Relaxed structures: amorphous Ti50Zr36Si14 oxide

A learned potential made each cell by melting and quenching, and DFT then relaxed it at 0 K.

A cell of the glass, with its volume free (O68Si5Ti17Zr12), relaxed in r2SCAN+rVV10:
102
Lattice="10.6992 0 0 0 10.6992 0 0 0 10.6992" pbc="T T T"
Zr 2.624 4.55 0.2
O 9.217 3.135 0.291
O 0.751 5.407 0.555
O 4.287 5.934 0.818
Zr 5.347 7.973 0.768
Ti 7.622 3.79 0.992
O 8.437 5.489 0.98
Zr 9.562 9.458 1.047
O 9.133 0.793 1.303
O 0.036 7.666 1.284
O 2.26 9.232 1.551
O 5.047 9.678 1.67
O 7.748 8.772 1.752
O 2.684 3.646 2.114
O 5.799 4.07 2.096
O 0.742 1.707 2.197
Si 5.098 5.503 2.165
O 6.231 6.696 2.241
Ti 10.432 5.674 2.284
O 7.757 2.766 2.559
O 3.21 0.937 2.662
Si 2.17 2.176 2.711
O 10.2 4.092 2.921
O 10.342 9.484 2.99
Zr 9.658 2.095 3.061
O 1.325 6.225 3.103
O 9.064 6.673 3.137
Zr 1.333 8.248 3.059
Ti 7.647 7.725 3.19
Ti 4.395 10.373 3.174
O 4.099 5.925 3.359
O 5.667 0.883 3.592
Ti 6.029 2.684 3.65
O 3.295 8.738 3.941
O 6.023 8.525 4.13
Ti 2.962 4.506 4.202
O 8.863 0.709 4.335
O 2.062 2.663 4.28
O 4.418 3.465 4.284
O 1.003 0.196 5.02
Zr 4.434 7.431 5.009
O 0.636 8.098 5.01
O 8.375 8.267 5.04
O 6.969 2.963 5.079
Zr 10.03 9.942 5.123
O 10.047 2.779 5.226
O 1.445 4.712 5.499
O 8.773 5.228 5.473
O 3.696 5.615 5.658
O 6.278 6.467 5.893
Ti 6.752 9.188 5.872
O 3.788 0.418 5.976
Zr 2.179 1.461 5.976
O 6.77 0.171 6.094
Ti 10.338 4.336 6.123
Zr 8.225 1.9 6.252
Ti 8.386 6.684 6.347
O 4.995 8.837 6.409
Si 0.702 7.702 6.581
O 9.363 0.299 6.852
O 10.199 6.65 6.906
O 2.164 7.173 7.029
O 0.218 9.095 7.225
O 2.89 2.917 7.32
Zr 2.692 4.86 7.279
Si 5.891 5.832 7.383
O 7.795 8.523 7.41
O 9.274 3.449 7.509
Ti 4.505 10.377 7.565
O 5.237 4.39 7.672
O 0.713 4.431 7.797
O 1.403 1.025 7.937
O 7.092 2.098 7.864
O 7.444 5.948 7.961
O 4.779 6.865 8.012
O 3.125 9.468 8.278
O 4.48 1.302 8.504
Zr 10.514 10.66 8.477
Ti 3.205 7.546 8.685
O 5.904 9.814 8.847
Zr 5.823 2.858 9.036
Ti 10.292 3.634 9.079
Ti 7.441 9.059 9.102
Ti 2.74 1.955 9.183
O 2.768 5.689 9.18
O 9.745 1.712 9.282
O 9.66 5.435 9.411
O 1.416 7.853 9.552
O 1.384 3.159 9.872
Ti 7.959 6.025 9.945
O 8.491 10.454 9.89
O 9.147 7.86 10.006
O 3.91 3.207 10.073
O 6.764 4.572 10.092
O 6.699 7.551 10.073
Ti 0.072 6.899 10.26
O 3.768 8.258 10.322
O 2.715 0.611 10.395
O 0.369 9.997 10.364
Ti 2.232 9.58 10.544
Si 8.664 1.477 10.553
O 7.087 2.038 10.594

A cell of the glass, with its volume free (O68Si5Ti17Zr12), relaxed in r2SCAN+rVV10:
102
Lattice="10.7088 0 0 0 10.7088 0 0 0 10.7088" pbc="T T T"
O 0.404 1.669 0.003
Si 9.681 0.937 0.295
O 6.24 0.223 0.412
Ti 2.288 1.272 0.517
O 3.858 8.679 0.451
O 9.936 10.053 0.461
Ti 5.772 9.091 0.605
O 4.158 1.858 0.671
O 4.628 5.024 0.712
O 9.642 7.508 0.657
O 7.901 5.281 1.094
O 2.56 6.773 1.219
O 0.555 4.3 1.263
Zr 0.51 6.476 1.306
O 9.065 1.51 1.655
Zr 6.195 5.983 1.767
O 6.784 8.036 1.81
Ti 5.195 0.966 1.918
O 2.514 10.598 1.859
O 5.069 9.84 2.28
O 6.602 1.977 2.362
O 0.931 8.349 2.449
Zr 3.054 8.576 2.403
O 1.615 2.115 2.456
Si 8.138 1.912 2.915
Ti 1.294 3.898 2.994
O 5.814 4.469 3.111
O 3.015 4.303 3.165
O 0.36 5.709 3.162
O 4.712 7.315 3.29
O 4.106 1.67 3.405
O 8.591 3.351 3.484
O 8.7 8.903 3.466
Ti 2.108 0.742 3.615
Ti 7.043 8.237 3.604
O 0.426 0.042 3.685
O 7.228 6.454 3.742
Ti 10.487 9.1 3.687
Ti 4.475 3.396 3.969
O 8.118 0.872 4.137
O 3.197 9.815 4.211
O 2.453 6.919 4.257
Zr 7.403 4.538 4.521
Si 3.992 6.861 4.717
O 0.769 3.78 4.779
O 6.257 9.28 4.938
Zr 0.663 6.094 5.112
O 5.996 3.111 5.223
O 0.124 8.107 5.193
O 9.283 5.525 5.251
O 1.923 1.038 5.55
O 4.731 5.589 5.452
O 3.478 3.192 5.554
Ti 4.385 9.726 5.612
Zr 7.515 0.073 5.84
O 4.179 7.976 5.885
O 5.403 0.57 6.056
O 9.332 10.023 6.172
Zr 1.651 3.243 6.541
O 7.046 5.201 6.486
O 2.06 5.355 6.46
Zr 4.841 2.32 6.851
Si 5.502 5.49 6.936
O 8.262 7.577 6.854
Ti 8.867 5.802 7.008
Ti 10.088 8.673 7.044
O 10.648 6.614 7.24
Ti 1.777 0.445 7.271
O 9.233 3.881 7.269
O 3.451 10.042 7.331
O 7.72 1.565 7.363
O 0.237 1.685 7.492
O 0.919 9.558 7.518
O 2.903 2.009 7.698
O 7.082 9.762 7.675
O 4.995 4.188 7.77
O 5.49 6.82 7.824
Ti 9.298 2.333 8.072
Zr 1.652 6.06 8.346
O 1.118 4.044 8.373
Zr 7.054 7.88 8.513
O 5.267 1.751 8.821
O 8.078 6.016 8.917
O 9.557 8.59 8.886
Zr 6.757 0.446 9.117
O 2.783 7.686 9.07
Ti 3.479 9.397 9.126
O 3.357 5.275 9.336
O 5.312 9.424 9.303
O 8.705 1.078 9.687
O 2.481 0.075 9.791
O 9.498 3.481 9.77
Zr 4.464 3.555 9.939
O 6.557 3.706 10.004
Ti 8.04 4.627 10.135
O 0.607 5.751 10.052
Ti 0.662 3.738 10.203
O 7.605 8.981 10.287
O 2.398 3.028 10.406
Ti 3.843 6.609 10.549
Si 9.243 8.763 10.463
O 5.679 7.107 10.59

A cell of the glass, with its volume free (O66Si4Ti17Zr12), relaxed in r2SCAN+rVV10:
99
Lattice="10.6699 0 0 0 10.6699 0 0 0 10.6699" pbc="T T T"
O 10.206 6.751 0.047
O 2.767 10.42 0.064
O 8.036 1.546 0.189
O 5.975 0.084 0.307
Ti 9.807 2.22 0.438
O 6.955 4.466 0.622
O 4.669 2.675 0.728
Ti 5.963 8.789 0.74
O 3.068 6.065 0.96
O 5.391 6.994 1.11
Ti 3.475 4.164 1.303
Ti 0.223 7.854 1.311
O 9.379 3.714 1.417
Si 2.841 9.908 1.553
O 0.119 1.444 1.684
Zr 6.262 1.6 1.691
O 9.853 9.199 1.74
O 1.939 8.535 1.841
O 2.102 3.311 1.855
Si 7.96 4.349 1.893
O 4.317 9.209 1.851
O 7.113 8.957 2.05
Zr 3.914 7.164 2.595
O 2.567 0.395 2.657
O 8.379 5.642 2.746
O 7.219 3.213 2.835
O 4.33 4.78 2.789
O 0.16 6.858 2.802
O 7.858 0.821 2.891
O 5.153 1.031 3.166
Zr 8.589 9.652 3.239
Zr 1.246 2.122 3.28
O 0.321 4.02 3.706
Ti 9.935 5.404 3.775
O 2.504 6.278 3.884
O 5.233 6.881 4.143
O 3.162 8.773 4.173
O 10.17 1.56 4.268
Zr 3.936 10.66 4.331
Zr 8.252 2.189 4.425
Zr 1.333 7.879 4.399
O 7.915 8.149 4.474
O 10.366 9.276 4.645
O 2.813 3.002 4.794
Zr 3.657 4.772 4.751
O 8.603 4.243 5.018
O 1.881 0.731 5.074
O 5.679 9.577 5.063
O 10.273 6.585 5.216
O 8.303 0.089 5.348
Ti 6.209 7.774 5.308
O 5.46 4.285 5.543
O 6.812 1.953 5.841
Zr 10.628 0.452 5.968
O 4.535 0.936 6.12
Zr 9.185 8.07 6.096
Ti 6.677 0.029 6.313
Si 8.327 4.979 6.436
O 7.655 6.474 6.368
O 1.65 7.949 6.351
O 2.933 5.611 6.57
Zr 2.789 1.829 6.71
Ti 5.796 3.174 6.843
O 5.062 7.41 6.843
O 9.725 2.081 6.879
O 7.266 8.836 6.943
O 9.977 9.667 7.199
O 1.482 3.341 7.32
O 9.692 4.991 7.295
Ti 3.178 7.557 7.253
O 7.291 4.151 7.389
O 1.364 0.546 7.537
O 4.011 3.393 7.57
O 3.343 9.291 7.91
O 6.81 0.428 8.109
Ti 10.424 3.228 8.111
Ti 2.454 4.774 8.182
O 9.667 7.612 8.263
Zr 6.528 7.515 8.439
Si 10.131 9.135 8.742
O 3.424 1.278 8.76
O 2.863 6.631 8.831
Ti 2.325 10.31 8.933
O 6.045 2.891 8.997
O 0.792 4.997 8.99
O 5.538 5.649 9.138
Ti 9.812 5.879 9.198
O 7.883 6.158 9.19
O 0.924 9.098 9.388
Ti 4.328 2.647 9.525
O 9.012 3.994 9.487
Ti 7.189 4.422 9.477
O 0.148 2.211 9.568
O 4.881 8.105 9.627
O 9.247 10.175 9.586
Ti 7.492 0.068 9.747
O 3.344 4.214 9.879
O 7.189 8.816 9.908
Ti 4.282 6.483 10.172

A cell of the glass, with its volume free (O66Si5Ti16Zr12), relaxed in r2SCAN+rVV10:
99
Lattice="10.527 0 0 0 10.527 0 0 0 10.527" pbc="T T T"
O 8.241 0.174 0.009
O 1.732 4.887 0.024
Ti 6.746 7.481 0.215
Ti 6.468 0.073 0.337
O 6.766 2.196 0.263
Ti 2.781 3.148 0.481
O 0.336 0.559 0.612
Zr 9.795 9.351 0.731
O 4.519 7.449 0.751
Si 0.376 4.447 0.876
O 8.825 2.535 1.416
O 1.003 3.096 1.539
O 3.827 4.844 1.487
O 0.662 8.091 1.461
O 6.323 9.026 1.577
O 3.702 2.225 1.813
O 7.177 6.609 1.781
O 10.441 5.532 1.914
Si 7.235 2.378 1.965
Si 4.793 8.512 1.956
O 3.843 9.794 2.058
O 6.438 0.887 2.22
O 6.229 3.623 2.217
Zr 10.46 1.603 2.64
Ti 4.509 3.767 2.707
O 9.455 10.259 2.665
Ti 0.633 7.003 2.856
O 1.609 0.872 3.148
Si 7.878 6.52 3.233
O 2.379 6.561 3.22
Zr 3.522 0.731 3.34
O 9.19 7.548 3.264
O 4.841 7.706 3.333
O 8.309 4.993 3.5
O 7.804 2.173 3.659
O 2.824 3.461 4.113
O 4.952 4.999 4.099
Ti 6.582 0.632 4.159
Ti 3.859 6.467 4.213
O 0.797 8.572 4.153
Ti 9.521 9.283 4.228
O 4.889 2.065 4.336
O 10.419 3.039 4.28
O 7.057 6.983 4.552
O 7.667 9.67 4.594
O 5.156 10.071 4.56
O 0.43 5.645 4.726
Zr 8.439 3.717 4.933
Ti 1.416 3.919 5.107
O 10.376 0.133 5.154
O 2.874 10.428 5.292
Zr 6.341 8.384 5.726
Ti 1.432 9.388 5.725
Zr 4.587 3.786 5.809
O 2.994 5.281 5.788
O 4.532 7.377 5.797
O 6.534 1.083 6
O 6.631 3.965 5.965
O 9.729 8.029 6.159
O 8.862 2.038 6.346
O 1.565 2.4 6.267
Ti 10.267 6.244 6.275
Ti 4.422 0.455 6.432
O 8.729 5.268 6.391
O 1.917 7.774 6.544
Ti 0.146 1.411 6.683
Si 7.782 0.987 7.008
O 0.677 4.591 7.043
Ti 3.305 6.727 7.106
O 4.598 2.243 7.213
O 5.38 9.64 7.178
O 8.381 10.044 7.215
O 0.903 10.336 7.279
O 7.254 7.426 7.377
O 4.933 5.086 7.469
Zr 6.929 5.358 7.624
O 3.285 0.128 7.855
Zr 9.056 8.411 8.153
O 10.266 6.597 8.315
O 7.308 1.47 8.449
O 10.231 1.685 8.532
O 2.508 5.751 8.531
O 4.114 7.6 8.542
Ti 0.759 5.153 8.731
O 7.401 3.855 8.868
Ti 4.323 9.489 8.974
Zr 5.556 2.573 9.053
Zr 1.466 0.226 9.319
O 10.473 9.264 9.335
O 6.103 6.1 9.668
O 6.088 9.077 9.731
O 5.021 0.742 9.773
O 2.278 2.056 9.764
Zr 8.73 2.362 9.802
O 4.217 3.825 9.84
O 10.001 4.155 10.035
Zr 4.074 5.912 10.014
O 2.841 9.497 10.006
O 8.441 7.934 10.178

A cell of the glass, with its volume free (O68Si5Ti17Zr12), relaxed in r2SCAN+rVV10:
102
Lattice="10.7738 0 0 0 10.7738 0 0 0 10.7738" pbc="T T T"
Zr 3.774 2.14 0.071
Ti 0.732 7.479 0.286
O 5.396 8.918 0.329
O 1.345 9.082 0.52
O 3.697 4.189 0.597
O 8.285 6.05 0.637
O 1.593 2.495 0.765
O 2 6.27 0.863
Zr 6.612 7.339 0.859
Zr 1.027 0.24 1.12
O 9.699 9.986 1.215
O 4.855 0.72 1.257
O 5.942 5.368 1.35
Si 4.994 9.887 1.543
O 8.388 3.726 1.71
O 10.595 7.235 1.89
O 10.368 1.76 1.993
Ti 4.48 4.637 2.171
O 7.666 1.353 2.252
O 3.678 9.298 2.31
Si 8.919 2.345 2.438
O 0.097 4.506 2.53
Zr 9.076 5.603 2.478
O 8.057 7.742 2.466
O 5.107 2.999 2.637
Ti 9.633 8.88 2.618
O 2.27 1.127 2.685
Ti 1.19 2.892 2.719
O 5.71 7.616 2.709
O 6.227 10.068 2.66
O 2.551 4.021 2.831
Ti 5.948 1.382 2.889
O 3.676 6.155 3.023
Zr 1.5 5.965 3.093
O 0.457 9.693 3.266
Ti 3.995 7.925 3.486
Ti 6.87 8.66 3.875
O 9.204 2.705 3.998
O 2.1 7.889 4.019
O 4.626 0.627 4.091
O 7.962 5.006 4.069
O 8.685 9.514 4.058
O 10.016 6.539 4.174
Ti 2.883 1.112 4.46
O 1.31 2.292 4.644
Si 1.237 9.158 4.592
O 6.588 2.069 4.686
O 1.692 5.423 4.923
O 5.006 8.411 4.904
O 2.26 10.324 5.09
Ti 7.91 3.311 5.167
O 7.537 7.537 5.256
Ti 8.792 6.131 5.5
O 6.762 10.028 5.545
O 0.292 8.715 5.832
Ti 5.612 0.841 5.902
O 9.954 0.211 6.074
O 3.99 1.955 6.091
Zr 8.793 9.357 6.224
Zr 0.191 1.799 6.338
O 10.364 4.824 6.424
Si 1.175 5.205 6.403
O 8.923 2.503 6.466
O 7.825 4.767 6.453
Ti 5.639 8.648 6.705
O 2.063 3.938 6.913
O 9.387 7.324 6.969
O 4.605 10.095 7.172
O 6.511 1.409 7.261
O 1.398 6.523 7.316
O 1.892 1.138 7.412
O 4.997 7.093 7.403
Ti 3.49 3.087 7.595
Ti 0.523 8.051 7.698
O 7.22 8.678 7.664
O 4.737 4.425 7.858
Zr 9.113 3.904 7.974
O 0.014 2.692 8.213
O 1.862 9.05 8.287
O 9.598 9.461 8.27
Zr 2.974 10.69 8.431
Si 4.885 5.94 8.541
O 7.254 3.385 8.72
Zr 8.439 7.414 8.847
O 4.437 1.525 8.899
O 8.587 5.487 9.042
Ti 6.361 1.853 9.086
O 2.712 3.23 9.332
O 3.443 6.136 9.289
O 10.572 7.456 9.447
O 6.153 6.172 9.601
O 7.504 0.663 9.79
O 0.666 4.676 9.956
Zr 9.065 10.326 10.022
Ti 0.222 2.806 10.056
O 10.718 0.807 10.218
O 9.273 3.242 10.173
Ti 2.419 4.98 10.23
O 2.661 0.399 10.43
O 8.018 8.547 10.449
O 5.838 2.848 10.648
Zr 7.411 4.336 10.613

A cell of the glass, with its volume free (O66Si4Ti17Zr12), relaxed in r2SCAN+rVV10:
99
Lattice="10.4839 0 0 0 10.4839 0 0 0 10.4839" pbc="T T T"
O 10.014 0.546 0.022
O 3.457 3.294 0.087
O 2.127 5.528 0.467
O 0.971 2.617 0.759
O 8.564 3.272 0.96
Ti 9.009 5.132 0.976
O 3.223 7.728 1.132
O 8.292 7.919 1.149
Ti 4.434 9.205 1.181
Zr 1.48 0.654 1.342
O 4.996 5.513 1.256
Zr 9.067 9.666 1.4
O 0.635 9.253 1.625
O 5.259 1.606 1.747
Ti 6.93 2.347 1.725
Zr 1.335 7.239 1.692
O 3.21 10.258 1.907
O 7.88 0.807 2.034
O 7.499 5.488 1.981
O 10.354 5.55 2.13
O 5.901 9.123 2.234
Si 5.968 5.327 2.513
O 2.4 2.036 2.75
O 10.395 1.08 2.858
O 5.845 3.723 2.911
O 2.312 5.851 3.239
Zr 4.23 2.31 3.49
O 9.245 9.434 3.589
O 5.462 6.345 3.691
O 0.606 7.524 3.683
O 7.865 2.565 3.794
Ti 8.789 0.865 3.876
Ti 0.595 5.271 3.914
O 0.632 3.559 4.133
O 3.924 8.404 4.195
Zr 5.966 8.754 4.165
Zr 1.262 1.622 4.422
Si 10.469 8.764 4.488
O 7.117 0.014 4.598
O 3.703 3.833 4.732
Zr 3.588 6.294 4.705
O 1.234 9.848 4.748
O 3.303 0.824 4.779
O 9.6 5.762 4.928
O 5.598 2.067 5.148
Si 6.978 2.957 5.111
O 7.303 7.804 5.209
O 9.807 1.3 5.364
Ti 3.049 9.567 5.445
O 7.09 4.524 5.505
O 9.836 8.42 5.938
O 2.049 5.269 5.982
O 2.564 7.697 6.055
O 5.121 9.638 6.067
Ti 8.739 5.116 6.296
Ti 6.43 0.512 6.364
O 1.552 2.153 6.433
O 7.603 2.174 6.446
O 4.58 5.733 6.516
Ti 8.167 8.274 6.679
Zr 3.41 3.723 6.781
O 9.923 3.847 6.794
Ti 10.171 2.149 7.085
O 8.008 10.176 7.159
O 7.895 6.459 7.251
O 2.95 10.008 7.342
Ti 2.1 6.485 7.415
Ti 6.139 5.371 7.507
O 5.382 3.61 7.673
O 0.188 0.249 7.857
O 0.325 6.419 7.908
O 5.789 1.006 8.038
O 6.444 8.371 7.995
O 3.422 2.126 8.114
O 7.73 4.25 8.092
Ti 1.949 0.92 8.196
Zr 4.623 9.065 8.349
Ti 6.993 2.693 8.354
O 2.748 4.896 8.469
O 3.313 7.488 8.583
O 9.151 8.326 8.624
O 8.78 1.852 8.673
O 0.788 2.576 8.743
Ti 9.042 10.386 8.8
O 5.805 5.9 9.14
Si 9.982 6.996 9.174
O 8.674 6.179 9.813
O 2.332 0.668 9.926
Zr 4.525 1.783 9.866
Zr 7.239 7.761 9.89
O 4.646 10.244 10.039
Ti 1.824 3.971 10.086
O 10.304 4.421 10.101
O 7.788 9.845 10.062
O 6.441 2.531 10.194
Ti 9.926 2.586 10.23
Zr 3.979 6.227 10.246
O 5.262 7.978 10.282
O 0.437 7.408 10.372
